Relaxed structures from a DFT study of interstitial H near the interface of Al2O3 on As-terminated In0.5Ga0.5As(001)

They can include metastable forms and reference structures, such as a clean host or a free molecule. Learned potentials proposed many of the starting structures, and made any amorphous part.

A periodic cell (Al58As56Ga24H5In24O81, net moment 1 μB), relaxed in r2SCAN:
248
Lattice="11.849 0 0 0 11.7451 0 -0.5169 -0.4714 31.2563" pbc="T T T"
As 0.869 0.742 0.203
As 4.16 4.794 0.239
As 8.072 7.765 0.238
As 6.905 1.361 0.441
As 10.609 4.911 0.406
H 5.279 5.798 0.455
As 0.626 6.562 0.518
As 3.394 9.408 0.69
As 9.535 9.719 0.66
In 11.745 2.79 1.515
In 5.728 8.723 1.552
Ga 2.573 11.535 1.642
In 5.507 2.986 1.875
Ga 2.584 5.762 1.893
Ga 8.954 5.988 1.871
In 11.63 8.654 1.915
Ga 8.449 11.657 1.885
As 9.985 1.444 3.078
As 7.328 4.456 3.127
As 3.92 1.346 3.165
As 4.119 7.226 3.208
As 1.351 4.142 3.284
As 7.136 10.132 3.293
As 1.323 10.178 3.329
As 10.065 7.327 3.538
Ga 8.605 2.867 4.594
In 5.554 -0.05 4.683
In 5.641 5.743 4.714
Ga 2.735 8.669 4.7
In 11.484 11.662 4.663
Ga 2.686 2.749 4.768
In 11.653 5.664 4.767
Ga 8.567 8.75 4.826
As 7.253 1.384 6.091
As 1.285 1.308 6.189
As 4.087 4.225 6.184
As 9.959 4.255 6.167
As 1.382 7.2 6.176
As 7.208 7.229 6.208
As 4.045 10.168 6.181
As 9.965 10.207 6.215
Ga 8.598 -0.066 7.618
In 11.573 2.808 7.648
Ga 2.729 5.724 7.617
Ga 8.608 5.76 7.624
In 11.599 8.679 7.621
In 5.69 2.792 7.659
In 5.643 8.721 7.678
Ga 2.673 11.603 7.65
As 4.074 1.317 9.107
As 9.979 1.342 9.097
As 1.347 4.287 9.082
As 7.264 4.3 9.112
As 4.063 7.187 9.089
As 9.981 7.219 9.091
As 1.337 10.134 9.12
As 7.27 10.201 9.101
Ga 2.719 2.82 10.537
Ga 8.652 2.832 10.538
In 5.689 -0.114 10.614
In 11.59 -0.119 10.562
In 11.566 5.723 10.551
In 5.644 5.751 10.59
Ga 2.705 8.629 10.555
Ga 8.633 8.722 10.562
As 1.333 1.392 11.993
As 7.309 1.416 12.029
As 10.024 4.218 12.047
As 1.309 7.176 12.01
As 7.253 7.238 12.013
As 4.124 10.057 11.991
As 10.019 10.171 12.048
As 4.073 4.247 12.062
Ga 2.743 -0.148 13.3
Ga 8.615 5.721 13.4
Ga 8.71 -0.009 13.48
Ga 2.627 5.683 13.479
In 11.61 8.665 13.507
In -0.213 2.805 13.6
In 5.751 2.858 13.564
In 5.704 8.66 13.598
As 4.104 1.248 14.774
As 1.381 10.254 14.809
As 3.96 7.131 14.924
As 9.926 7.148 14.867
As 7.37 10.286 14.89
As 10.086 1.346 15.136
As 1.353 4.258 15.129
As 7.289 4.431 15.053
Ga 8.742 8.789 16.302
Ga 2.817 8.879 16.27
In 5.585 -0.19 16.374
Ga 2.762 2.538 16.387
Ga 8.667 2.932 16.459
In 11.502 5.804 16.464
In -0.129 -0.224 16.605
In 5.481 5.738 16.552
As 0.72 7.989 17.497
As 6.553 7.981 17.492
H 8.401 0.326 17.733
As 2.103 0.577 17.733
As 4.566 3.526 17.7
As 7.295 1.368 17.77
As 10.601 9.474 17.914
As 4.641 9.605 17.865
As 9.998 4.512 18.227
H 1.034 7.684 18.948
Al 3.041 3.937 19.411
O 9.658 -0.197 19.743
O 1.447 4.673 19.733
Al -0.13 3.774 19.824
O 6.914 5.903 19.78
O 0.022 1.993 19.927
Al 8.665 5.724 19.946
Al 6.956 7.86 19.873
Al 1.59 1.072 20.019
Al 7.47 1.767 20.195
O 6.994 9.635 20.157
O 4.561 0.337 20.33
O 8.81 7.501 20.366
Al 10.428 1.113 20.493
O 9.139 2.379 20.495
O 3.859 5.152 20.532
Al 8.387 10.69 20.489
O 2.774 2.468 20.556
Al 5.687 10.828 20.635
O 6.081 2.792 20.714
Al 4.492 1.943 20.793
Al 5.508 5.752 20.827
O 7.179 0.179 20.955
Al 2.195 5.825 21.03
O 5.509 7.521 21.057
O 1.169 -0.095 21.233
O 2.715 7.502 21.411
O 11.18 3.882 21.559
O 8.753 4.999 21.588
O 0.463 6.409 21.565
Al 9.901 8.255 21.619
O -0.241 8.903 21.825
O 9.196 9.886 21.848
Al 9.347 3.369 21.989
Al 4.221 8.31 22.015
O 4.821 10.026 22.029
O 10.515 0.849 22.284
Al 0.73 10.419 22.323
O 6.239 5.149 22.368
Al 1.159 7.871 22.358
O 4.397 2.652 22.51
Al 6.177 3.351 22.458
O 2.002 4.713 22.49
O 7.814 2.59 22.621
Al 0.215 5.017 22.578
Al 2.739 3.192 22.89
Al 7.894 5.945 22.889
O 9.347 7.166 22.944
O 2.008 9.417 23
Al 9.795 10.875 23.178
Al 11.379 1.939 23.381
O 1.267 2.35 23.461
Al 4.881 10.969 23.588
O 5.965 0.753 23.731
O 10.109 3.144 23.66
O 4.178 7.7 23.722
O -0.36 10.812 23.748
O 8.529 0.027 23.965
Al 7.548 1.494 23.978
O 3.618 0.506 24.142
O 7.139 7.173 24.144
O 1.327 7.32 24.058
O 6.122 3.158 24.295
O -0.314 5.224 24.265
O 8.268 4.92 24.363
O 6.224 10.027 24.396
Al 4.727 1.911 24.483
Al 2.662 8.571 24.542
O 9.144 9.453 24.525
Al 8.865 7.736 24.564
O 3.288 3.294 24.692
Al 9.964 4.531 24.842
Al 5.483 7.196 24.796
O 3.842 9.951 24.828
Al 7.813 10.481 24.987
O -0.262 1.495 25.152
Al 6.734 4.534 25.186
Al 1.55 2.396 25.308
O 5.234 5.488 25.333
Al 0.913 6.097 25.268
Al -0.119 -0.307 25.368
Al 3.074 -0.336 25.666
O 8.088 1.73 25.727
O 9.659 6.866 25.84
Al 3.712 4.617 25.868
O 2.548 5.869 25.917
O 1.385 10.736 25.884
Al 5.412 9.859 26.012
O 2.511 1.274 26.293
Al 9.874 1.74 26.3
O 5.101 1.886 26.299
O 9.946 3.639 26.325
O 1.015 3.665 26.324
O 5.428 8.096 26.338
O 2.292 8.423 26.308
O 10.295 -0.103 26.388
O 7.177 10.361 26.616
Al 6.756 2.169 26.832
O 6.893 3.96 26.82
O 0.364 6.653 26.855
O 4.404 11.034 26.899
Al 10.653 7.473 27.159
O 11.188 9.17 27.17
Al 1.167 9.517 27.305
Al 3.597 1.982 27.547
O 3.624 3.806 27.484
Al 2.193 6.945 27.457
Al 10.624 10.721 27.887
O 9.779 2.001 28.09
Al 1.137 3.628 28.054
Al 9.815 3.812 28.111
Al 5.228 7.567 28.059
O 3.881 6.434 28.201
O 8.404 8.482 28.33
Al 7.682 10.069 28.319
O 0.451 11.076 28.318
Al 6.82 4.76 28.406
O 6.609 6.504 28.443
O 7.208 1.783 28.495
O 1.904 2.091 28.636
O 1.715 8.358 28.643
O -0.443 4.144 28.723
O 8.547 4.902 28.714
O 1.74 5.263 28.732
Al 4.699 11.056 28.681
O 9.117 11.128 28.708
O 10.376 6.759 28.774
O 4.539 9.008 28.794
O 4.541 1.22 28.851
Al 3.622 4.847 29.01
Al 8.458 6.877 29.055
O 6.374 10.836 29.129
Al 8.726 1.066 29.191
O 2.912 10.968 29.183
Al 1.523 0.411 29.33
O 5.608 3.863 29.292
Al -0.047 5.77 29.371
Al 5.843 2.097 29.64
Al 2.96 9.198 29.613
H 9.404 9.553 30.497
H 9.046 1.473 30.673

A periodic cell (Al58As56Ga24H5In24O81, charge +1), relaxed in r2SCAN:
248
Lattice="11.849 0 0 0 11.7451 0 -0.5169 -0.4714 31.2563" pbc="T T T"
As 0.896 0.758 0.195
As 7.977 2.129 0.22
As 4.153 4.753 0.195
As 0.61 6.569 0.286
As 8.097 7.883 0.303
As 10.592 4.899 0.421
H 5.249 5.788 0.398
As 3.432 9.409 0.65
As 9.63 9.807 0.666
In 11.787 2.78 1.538
In 5.719 8.817 1.648
Ga 2.618 11.528 1.613
In 5.71 2.999 1.694
Ga 8.521 0.086 1.761
Ga 2.558 5.791 1.797
In 11.733 8.632 1.826
Ga 8.979 6.018 1.892
As 4.088 1.356 3.002
As 10.077 1.452 3.119
As 7.376 4.474 3.113
As 1.384 4.198 3.236
As 4.13 7.212 3.169
As 7.253 10.254 3.221
As 1.372 10.175 3.3
As 10.153 7.367 3.495
Ga 2.815 2.795 4.642
Ga 8.684 2.892 4.593
In 5.631 -0.019 4.657
In 5.683 5.763 4.692
Ga 2.786 8.684 4.677
In 11.572 11.665 4.676
In 11.701 5.696 4.773
Ga 8.649 8.809 4.772
As 1.411 1.351 6.107
As 7.31 1.418 6.079
As 7.271 7.276 6.144
As 4.111 10.192 6.139
As 4.141 4.243 6.153
As 10.015 4.282 6.163
As 1.437 7.229 6.166
As 10.027 10.231 6.211
Ga 2.747 -0.11 7.617
Ga 8.652 -0.039 7.609
In 11.666 2.818 7.602
Ga 2.777 5.743 7.604
Ga 8.653 5.799 7.602
In 5.707 8.745 7.648
In 11.652 8.699 7.627
In 5.742 2.817 7.651
As 4.13 1.338 9.098
As 10.049 1.372 9.068
As 1.397 4.307 9.07
As 7.312 4.335 9.093
As 4.12 7.213 9.064
As 10.025 7.241 9.084
As 1.398 10.172 9.094
As 7.32 10.224 9.088
Ga 2.765 2.837 10.532
Ga 8.706 2.858 10.519
In 11.607 5.738 10.548
Ga 2.755 8.655 10.538
In 5.737 -0.099 10.613
In 11.637 -0.1 10.552
In 5.686 5.773 10.583
Ga 8.677 8.745 10.559
As 1.373 1.411 11.989
As 7.356 1.439 12.018
As 10.06 4.239 12.048
As 1.351 7.203 12
As 7.293 7.259 12.009
As 4.165 10.076 11.993
As 10.066 10.19 12.045
As 4.111 4.27 12.057
Ga 2.775 -0.132 13.303
Ga 8.644 5.742 13.406
Ga 8.747 0.005 13.479
Ga 2.659 5.702 13.48
In -0.2 8.68 13.516
In -0.18 2.816 13.6
In 5.782 2.869 13.559
In 5.737 8.666 13.602
As 4.125 1.268 14.785
As 1.421 10.272 14.826
As 3.995 7.137 14.939
As 9.96 7.16 14.881
As 7.405 10.293 14.891
As 10.12 1.355 15.14
As 1.379 4.272 15.135
As 7.309 4.443 15.058
Ga 8.776 8.803 16.321
Ga 2.838 8.875 16.287
In 5.61 -0.186 16.362
Ga 2.772 2.548 16.404
Ga 8.692 2.941 16.454
In 11.519 5.799 16.486
In -0.098 -0.215 16.621
In 5.505 5.736 16.58
As 0.749 7.985 17.511
As 6.574 7.986 17.513
H 8.408 0.334 17.716
As 7.306 1.377 17.748
As 2.119 0.607 17.784
As 4.551 3.521 17.762
As 10.638 9.479 17.939
As 4.67 9.623 17.879
As 9.992 4.495 18.239
H 1.076 7.693 18.963
Al 2.998 3.944 19.448
O 9.576 -0.248 19.728
O 1.397 4.653 19.77
O 6.868 5.883 19.82
Al -0.171 3.731 19.865
Al 8.628 5.694 19.947
Al 6.907 7.827 19.903
O -0.003 1.941 19.977
Al 1.579 1.039 20.088
Al 7.451 1.735 20.171
O 6.923 9.592 20.204
O 4.478 0.342 20.332
O 8.772 7.469 20.372
Al 10.39 1.037 20.479
O 9.125 2.319 20.508
Al 8.306 10.659 20.506
O 3.809 5.144 20.581
Al 5.586 10.794 20.588
O 2.735 2.496 20.701
O 6.088 2.791 20.705
Al 4.496 1.955 20.767
O 7.093 0.157 20.924
Al 5.466 5.729 20.872
Al 2.119 5.816 21.069
O 5.442 7.494 21.095
O 1.172 -0.149 21.287
O 2.619 7.486 21.462
O 11.146 3.842 21.6
O 8.737 4.939 21.579
O 0.375 6.364 21.639
Al 9.851 8.231 21.619
O -0.298 8.867 21.858
O 9.139 9.858 21.852
Al 9.334 3.308 21.994
Al 4.137 8.287 22.031
O 4.707 10.012 22.008
O 10.505 0.717 22.26
O 6.237 5.118 22.405
Al 0.679 10.367 22.36
O 4.428 2.624 22.521
Al 6.178 3.322 22.46
O 1.974 4.718 22.52
Al 1.061 7.809 22.453
O 7.79 2.543 22.629
Al 2.706 3.147 22.718
Al 0.182 4.959 22.654
Al 7.923 5.881 22.889
O 9.28 7.148 22.945
O 1.921 9.351 23.083
Al 9.763 10.848 23.174
Al 11.406 1.81 23.339
O 1.247 2.355 23.341
Al 4.796 10.947 23.566
O 10.092 2.965 23.658
O 4.101 7.686 23.749
O 5.91 0.713 23.777
O 11.436 10.734 23.798
O 8.487 0.009 23.96
Al 7.491 1.465 23.989
O 3.551 0.485 24.123
O 7.1 7.032 24.22
O 1.203 7.247 24.172
O 6.134 3.145 24.327
O -0.398 5.128 24.349
O 6.131 9.943 24.334
Al 4.652 1.923 24.435
O 8.325 4.839 24.357
O 9.059 9.427 24.506
O 3.233 3.278 24.622
Al 8.814 7.709 24.568
Al 2.578 8.523 24.594
Al 5.418 7.178 24.796
Al 9.952 4.269 24.862
O 3.772 9.931 24.873
Al 7.709 10.443 24.891
O -0.094 1.404 25.07
Al 6.705 4.63 25.107
Al 1.53 2.383 25.218
O 5.138 5.47 25.303
Al -0.107 -0.326 25.384
Al 0.811 5.998 25.422
Al 3.029 -0.323 25.672
O 7.959 1.656 25.763
Al 3.619 4.595 25.807
O 9.608 6.945 25.879
O 1.37 10.702 25.945
O 2.498 5.89 25.998
Al 5.334 9.847 25.979
O 1.024 3.714 26.237
O 2.472 1.288 26.277
O 4.989 1.967 26.267
O 5.418 8.085 26.341
O 10.319 -0.093 26.44
O 9.912 3.408 26.397
O 2.224 8.383 26.354
Al 9.618 1.578 26.482
O 7.097 10.375 26.535
Al 6.627 2.323 26.73
O 6.941 4.104 26.763
O 4.418 11.097 26.885
O 0.24 6.587 27.102
Al 10.5 7.549 27.217
O 11.175 9.186 27.315
Al 1.166 9.517 27.377
Al 3.551 2.004 27.522
O 3.536 3.825 27.457
Al 2.279 6.955 27.535
Al 1.231 3.659 27.982
Al 10.648 10.786 27.994
Al 5.346 7.602 28.074
Al 9.868 3.535 28.197
O 8.372 8.589 28.229
Al 7.678 10.142 28.182
O 9.528 1.81 28.278
O 3.987 6.494 28.257
O 6.99 2.014 28.394
Al 6.868 4.773 28.393
O 0.495 11.088 28.377
O 6.781 6.527 28.467
O 1.9 2.104 28.613
O -0.409 4.117 28.636
Al 4.779 11.229 28.643
O 1.8 5.307 28.673
O 1.852 8.405 28.693
O 9.081 11.113 28.733
O 10.138 6.72 28.772
O 4.779 9.127 28.802
O 4.504 1.333 28.893
O 8.536 4.461 28.984
Al 3.714 4.863 28.982
Al -0.049 5.848 29.03
O 6.558 11.212 29.014
Al 8.1 0.837 29.208
O 5.492 4.069 29.209
Al 8.396 7.186 29.213
O 3.014 11.023 29.185
Al 1.578 0.437 29.347
Al 3.132 9.264 29.605
Al 5.75 2.315 29.678
H 8.912 4.512 29.984
H 9.493 9.553 30.48

A periodic cell (Al58As56Ga24H5In24O81, charge +1), relaxed in r2SCAN:
248
Lattice="11.849 0 0 0 11.7451 0 -0.5169 -0.4714 31.2563" pbc="T T T"
As 0.846 0.73 0.189
As 4.185 4.716 0.202
As 8.137 7.779 0.212
As 7.921 1.995 0.263
As 10.663 4.855 0.394
H 5.305 5.726 0.399
As 0.687 6.516 0.528
As 9.629 9.714 0.644
As 3.417 9.34 0.654
In 5.77 8.733 1.543
In 11.797 2.771 1.569
Ga 2.592 11.471 1.588
In 5.692 2.922 1.726
Ga 9.01 5.947 1.84
Ga 8.555 11.714 1.843
Ga 2.651 5.716 1.904
In 11.696 8.613 1.925
As 4.067 1.286 3.01
As 10.101 1.4 3.137
As 7.396 4.413 3.093
As 4.197 7.196 3.185
As 7.238 10.148 3.225
As 1.432 4.117 3.291
As 1.388 10.15 3.324
As 10.118 7.281 3.516
Ga 8.69 2.842 4.595
In 5.642 11.668 4.647
Ga 2.842 2.723 4.69
In 5.725 5.713 4.691
Ga 2.816 8.648 4.684
In 11.59 11.629 4.709
In 11.724 5.644 4.773
Ga 8.648 8.741 4.793
As 1.425 1.305 6.149
As 7.316 1.369 6.075
As 4.173 4.205 6.161
As 10.029 4.238 6.164
As 1.454 7.192 6.162
As 7.282 7.222 6.174
As 4.128 10.155 6.154
As 10.032 10.181 6.214
Ga 8.664 -0.079 7.609
In 11.677 2.79 7.617
Ga 2.797 5.709 7.6
Ga 8.679 5.757 7.614
In 11.671 8.662 7.627
Ga 2.766 11.593 7.642
In 5.766 2.779 7.657
In 5.72 8.706 7.661
As 4.147 1.312 9.109
As 10.057 1.339 9.07
As 1.415 4.283 9.073
As 7.33 4.3 9.101
As 4.129 7.181 9.071
As 10.044 7.212 9.091
As 1.409 10.135 9.106
As 7.333 10.194 9.093
Ga 2.783 2.818 10.536
Ga 8.725 2.831 10.523
Ga 2.769 8.626 10.546
In 5.756 -0.122 10.618
In 11.654 -0.121 10.553
In 5.704 5.747 10.583
In 11.629 5.716 10.552
Ga 8.694 8.721 10.562
As 1.386 1.397 11.99
As 7.371 1.423 12.021
As 10.076 4.22 12.047
As 1.367 7.182 12.008
As 7.305 7.241 12.009
As 4.178 10.057 11.993
As 10.079 10.177 12.045
As 4.126 4.256 12.063
Ga 2.793 -0.144 13.3
Ga 8.662 5.728 13.401
Ga 8.763 -0.003 13.477
Ga 2.678 5.692 13.489
In -0.183 8.671 13.509
In -0.161 2.811 13.601
In 5.802 2.86 13.558
In 5.749 8.653 13.602
As 4.143 1.262 14.779
As 1.433 10.266 14.819
As 4.003 7.137 14.95
As 9.972 7.159 14.867
As 7.416 10.288 14.882
As 10.131 1.361 15.138
As 1.392 4.271 15.141
As 7.321 4.445 15.057
Ga 8.786 8.8 16.303
Ga 2.85 8.888 16.295
In 5.63 -0.186 16.357
Ga 2.787 2.542 16.396
Ga 8.705 2.952 16.453
In 11.54 5.824 16.478
In -0.087 -0.21 16.606
In 5.519 5.74 16.584
As 0.747 8.014 17.521
As 6.594 7.992 17.511
H 8.432 0.341 17.743
As 4.571 3.518 17.749
As 2.135 0.595 17.763
As 7.324 1.383 17.75
As 10.625 9.498 17.919
As 4.691 9.63 17.882
As 9.998 4.567 18.242
H 1.055 7.711 18.974
Al 3.017 3.955 19.433
O 1.43 4.697 19.742
O 9.647 -0.185 19.83
Al -0.151 3.821 19.843
O 6.908 5.911 19.807
O 0.001 2.037 19.882
Al 6.939 7.859 19.901
Al 1.554 1.094 20.034
Al 8.662 5.752 19.976
Al 7.441 1.787 20.167
O 6.963 9.629 20.184
O 4.502 0.363 20.323
Al 10.392 1.206 20.435
O 8.778 7.53 20.436
O 9.091 2.439 20.483
Al 8.335 10.695 20.5
O 3.836 5.162 20.553
Al 5.619 10.826 20.57
O 2.723 2.503 20.663
O 6.072 2.81 20.717
Al 4.476 1.971 20.779
Al 5.492 5.742 20.839
O 7.125 0.194 20.913
Al 2.167 5.837 21.048
O 5.482 7.512 21.072
O 1.067 -0.066 21.231
O 2.67 7.522 21.403
O 11.185 3.849 21.606
O 8.741 5.004 21.607
O 0.427 6.407 21.581
Al 9.837 8.297 21.717
O -0.293 8.913 21.839
O 9.146 9.951 21.919
Al 9.315 3.377 22.036
Al 4.185 8.316 21.998
O 4.76 10.037 21.989
O 10.456 1.03 22.265
Al 1.112 7.884 22.349
Al 0.686 10.427 22.317
O 6.215 5.128 22.378
O 4.401 2.639 22.521
Al 6.172 3.328 22.47
O 1.983 4.719 22.5
O 7.802 2.546 22.648
Al 0.195 5.027 22.613
Al 2.703 3.16 22.792
Al 7.853 5.934 22.89
O 9.286 7.166 23.006
O 1.962 9.441 22.993
Al 9.821 11.204 22.957
Al 11.341 2.093 23.406
O 1.241 2.355 23.46
Al 4.845 10.977 23.547
O 10.06 3.253 23.726
O 4.123 7.713 23.709
O 11.402 10.883 23.694
O 5.941 0.735 23.762
O 8.521 -0.035 23.983
Al 7.529 1.456 24.012
O 3.575 0.514 24.117
O 1.291 7.35 24.053
O 7.067 7.115 24.184
O 6.101 3.144 24.31
O -0.312 5.239 24.298
O 6.175 9.989 24.332
O 8.216 4.923 24.367
Al 4.686 1.918 24.464
Al 2.616 8.589 24.524
O 3.247 3.282 24.668
Al 8.793 7.595 24.669
Al 5.406 7.179 24.787
O 3.797 9.97 24.811
O 9.073 9.252 24.874
Al 7.789 10.361 24.928
Al 9.918 4.686 24.969
O -0.35 1.521 25.139
Al 6.677 4.557 25.159
Al -0.2 -0.285 25.341
Al 1.566 2.417 25.287
O 5.159 5.476 25.331
Al 0.885 6.145 25.272
Al 3.017 -0.325 25.638
O 8.082 1.72 25.746
Al 3.644 4.603 25.843
O 9.677 6.596 25.848
O 2.51 5.883 25.924
Al 5.342 9.859 25.945
O 1.31 10.748 25.855
O 2.478 1.27 26.293
Al 9.868 1.764 26.304
O 5.05 1.902 26.295
O 0.99 3.649 26.323
O 5.356 8.105 26.316
O 2.262 8.444 26.294
O 9.875 3.646 26.396
O 10.283 -0.062 26.458
O 7.08 10.334 26.562
Al 6.714 2.199 26.79
O 6.87 3.989 26.797
O 0.335 6.694 26.863
O 4.379 11.054 26.878
Al 10.578 7.455 27.184
O 11.141 9.159 27.208
Al 1.116 9.518 27.287
Al 3.579 1.968 27.548
O 3.554 3.802 27.472
Al 2.165 6.962 27.454
Al 10.584 10.718 27.925
Al 1.171 3.635 28.043
Al 5.193 7.595 28.034
O 8.531 8.346 28.13
Al 7.733 9.881 28.121
O 9.832 2.051 28.172
Al 9.816 3.89 28.169
O 3.86 6.473 28.208
Al 6.788 4.838 28.34
O 0.423 11.074 28.337
O 7.083 1.775 28.446
O 6.593 6.573 28.424
O 1.903 2.079 28.643
O 1.726 8.389 28.63
Al 4.689 11.07 28.644
O -0.413 4.136 28.74
O 8.501 4.933 28.734
O 1.747 5.287 28.722
O 9.007 11.055 28.712
O 10.397 6.705 28.806
O 4.6 9.087 28.786
O 4.547 1.234 28.898
H 10.285 1.604 28.897
Al 3.649 4.861 28.985
Al 8.495 6.835 29.088
O 6.491 10.848 29.051
O 5.52 3.996 29.206
O 2.923 10.984 29.181
Al 1.518 0.406 29.332
Al 7.698 0.38 29.422
Al 0.002 5.76 29.391
Al 2.973 9.214 29.598
Al 5.772 2.274 29.673
H 9.566 9.483 30.484

A periodic cell (Al58As56Ga24H5In24O81, charge +1), relaxed in r2SCAN:
248
Lattice="11.849 0 0 0 11.7451 0 -0.5169 -0.4714 31.2563" pbc="T T T"
As 0.972 0.734 0.217
As 7.473 1.647 0.202
As 4.163 4.698 0.193
As 8.154 7.743 0.265
As 10.666 4.822 0.404
H 5.257 5.738 0.378
As 0.699 6.462 0.473
As 3.513 9.368 0.618
As 9.672 9.654 0.685
In 0.026 2.756 1.552
In 5.819 8.687 1.554
Ga 2.692 11.475 1.606
In 5.691 3.029 1.829
Ga 2.652 5.682 1.905
Ga 9.061 5.959 1.879
In 11.796 8.565 1.9
Ga 8.765 11.487 2.137
As 4.125 1.296 3.058
As 7.46 4.44 3.148
As 10.159 1.425 3.178
As 4.207 7.174 3.184
As 1.445 4.103 3.323
As 1.446 10.139 3.315
As 7.222 10.065 3.342
As 10.19 7.295 3.536
In 5.671 -0.068 4.713
Ga 2.869 2.711 4.72
Ga 8.713 2.837 4.651
In 5.744 5.723 4.721
Ga 2.845 8.631 4.697
In 11.652 11.599 4.732
In 11.754 5.639 4.809
Ga 8.694 8.691 4.863
As 7.355 1.36 6.124
As 1.458 1.292 6.18
As 4.202 4.196 6.185
As 10.062 4.231 6.201
As 1.491 7.181 6.188
As 7.309 7.192 6.226
As 4.149 10.138 6.18
As 10.076 10.169 6.242
Ga 8.706 -0.097 7.646
In 11.704 2.772 7.649
Ga 2.828 5.697 7.629
In 5.788 2.77 7.692
Ga 8.703 5.731 7.662
In 11.706 8.644 7.659
In 5.745 8.698 7.693
Ga 2.791 11.571 7.673
As 4.172 1.293 9.132
As 10.087 1.325 9.102
As 1.442 4.269 9.094
As 7.353 4.28 9.14
As 4.156 7.167 9.097
As 10.072 7.196 9.116
As 1.436 10.118 9.137
As 7.362 10.182 9.117
In -0.172 -0.142 10.585
In 5.78 -0.14 10.646
Ga 2.804 2.799 10.557
Ga 8.747 2.81 10.558
In 5.724 5.732 10.615
In 11.653 5.697 10.579
Ga 2.795 8.607 10.576
Ga 8.719 8.704 10.587
As 1.408 1.38 12.009
As 7.391 1.403 12.048
As 1.387 7.165 12.03
As 7.328 7.228 12.029
As 4.202 10.039 12.017
As 4.144 4.234 12.08
As 10.099 4.202 12.072
As 10.098 10.158 12.068
Ga 2.81 -0.164 13.319
Ga 8.68 5.712 13.422
Ga 8.783 -0.023 13.505
Ga 2.693 5.666 13.505
In -0.167 8.651 13.533
In -0.144 2.784 13.624
In 5.816 2.84 13.581
In 5.773 8.633 13.629
As 4.154 1.244 14.795
As 1.445 10.251 14.834
As 9.988 7.141 14.887
As 7.435 10.271 14.906
As 4.022 7.108 14.954
As 7.336 4.425 15.067
As 10.147 1.336 15.16
As 1.407 4.247 15.155
Ga 8.804 8.782 16.33
Ga 2.862 8.856 16.289
In 5.639 -0.203 16.373
Ga 2.794 2.515 16.415
Ga 8.717 2.934 16.467
In 11.544 5.786 16.492
In -0.074 -0.236 16.635
In 5.535 5.714 16.597
As 0.774 7.97 17.516
As 6.596 7.976 17.506
H 8.435 0.326 17.723
As 2.142 0.581 17.792
As 7.332 1.367 17.75
As 4.571 3.5 17.767
As 10.662 9.46 17.945
As 4.683 9.606 17.872
As 9.988 4.516 18.232
H 1.102 7.678 18.966
Al 3.005 3.977 19.424
O 9.608 -0.231 19.718
O 1.403 4.685 19.73
Al -0.167 3.762 19.844
O 6.879 5.906 19.811
O 0.002 1.976 19.945
Al 6.922 7.859 19.897
Al 8.634 5.722 19.951
Al 1.58 1.076 20.076
Al 7.47 1.762 20.17
O 6.942 9.632 20.167
O 4.521 0.39 20.289
O 8.772 7.497 20.387
Al 10.404 1.065 20.47
O 9.138 2.349 20.499
O 3.82 5.185 20.543
Al 8.329 10.687 20.494
Al 5.618 10.842 20.575
Al 4.512 2.007 20.719
O 2.74 2.53 20.661
O 6.116 2.829 20.684
O 7.123 0.186 20.926
Al 5.476 5.764 20.862
Al 2.126 5.866 21.019
O 5.456 7.531 21.071
O 1.147 -0.093 21.279
O 2.628 7.542 21.385
O 11.151 3.875 21.575
O 8.749 4.972 21.581
O 0.38 6.411 21.578
Al 9.848 8.265 21.637
O -0.305 8.916 21.828
O 9.13 9.891 21.858
Al 9.339 3.337 21.993
Al 4.14 8.341 21.978
O 4.724 10.06 21.971
O 10.498 0.755 22.252
Al 6.191 3.35 22.439
O 6.248 5.152 22.395
Al 1.076 7.87 22.372
Al 0.657 10.42 22.353
O 4.431 2.681 22.474
O 1.986 4.783 22.477
O 7.802 2.565 22.627
Al 0.187 5.008 22.606
Al 2.713 3.208 22.678
Al 7.939 5.918 22.892
O 9.297 7.179 22.968
O 1.932 9.412 23.016
Al 9.748 10.883 23.182
Al 11.417 1.862 23.303
O 1.245 2.437 23.274
Al 4.793 11 23.531
O 5.897 0.761 23.735
O 10.102 3.01 23.655
O 4.104 7.737 23.686
O 11.417 10.756 23.8
O 8.481 0.042 23.992
Al 7.477 1.497 23.998
O 3.534 0.539 24.072
O 1.235 7.306 24.074
O 7.1 7.068 24.216
O 6.129 3.17 24.296
O 11.446 5.185 24.296
O 6.132 10.011 24.313
Al 4.638 1.966 24.395
O 8.327 4.873 24.357
Al 2.587 8.579 24.531
O 9.07 9.449 24.499
O 3.224 3.318 24.58
Al 8.824 7.728 24.604
Al 5.398 7.203 24.747
O 3.767 9.989 24.808
Al 9.964 4.306 24.871
Al 7.715 10.447 24.899
O -0.038 1.432 24.993
Al 6.686 4.664 25.064
Al 1.529 2.421 25.164
O 5.116 5.5 25.234
Al 0.828 6.078 25.304
Al -0.125 -0.258 25.373
Al 3.019 -0.275 25.621
O 7.9 1.678 25.802
Al 3.608 4.633 25.765
O 2.494 5.927 25.921
Al 5.318 9.862 25.934
O 1.358 10.766 25.918
O 9.58 6.983 25.95
O 2.454 1.325 26.237
O 4.943 1.996 26.232
O 0.988 3.723 26.201
O 5.323 8.108 26.283
O 2.244 8.465 26.295
O 9.867 3.47 26.427
O 10.331 0.056 26.469
O 7.119 10.24 26.536
Al 9.539 1.681 26.567
Al 6.556 2.372 26.731
O 6.83 4.133 26.719
O 4.418 11.131 26.826
O 0.317 6.71 26.899
Al 10.608 7.56 27.222
O 11.162 9.259 27.247
Al 1.153 9.578 27.318
O 3.515 3.877 27.417
Al 2.167 7.015 27.438
Al 3.494 2.058 27.478
Al 1.107 3.67 27.941
Al 5.219 7.647 28.017
Al 10.638 10.831 27.967
O 3.844 6.559 28.232
Al 7.709 10.028 28.191
Al 9.694 3.731 28.266
Al 6.764 4.886 28.309
O 9.358 1.949 28.352
O 6.888 2.102 28.425
O 6.61 6.621 28.408
O 8.432 8.49 28.374
O 0.473 11.141 28.365
O 1.847 2.144 28.579
O 1.793 8.466 28.64
Al 4.75 11.237 28.579
O 11.356 4.118 28.654
O 8.469 4.931 28.748
O 1.7 5.292 28.689
O 9.056 11.131 28.692
O 4.438 1.361 28.846
O 10.358 6.772 28.821
O 4.728 9.191 28.755
Al 3.61 4.92 28.936
O 6.564 11.221 28.891
Al 7.979 0.821 29.105
Al 8.462 6.879 29.076
O 5.415 4.161 29.182
O 2.99 11.055 29.154
Al 1.567 0.476 29.318
Al -0.063 5.746 29.306
Al 5.6 2.421 29.637
Al 3.081 9.295 29.56
H 9.434 9.621 30.532
H 5.985 0.034 31.231
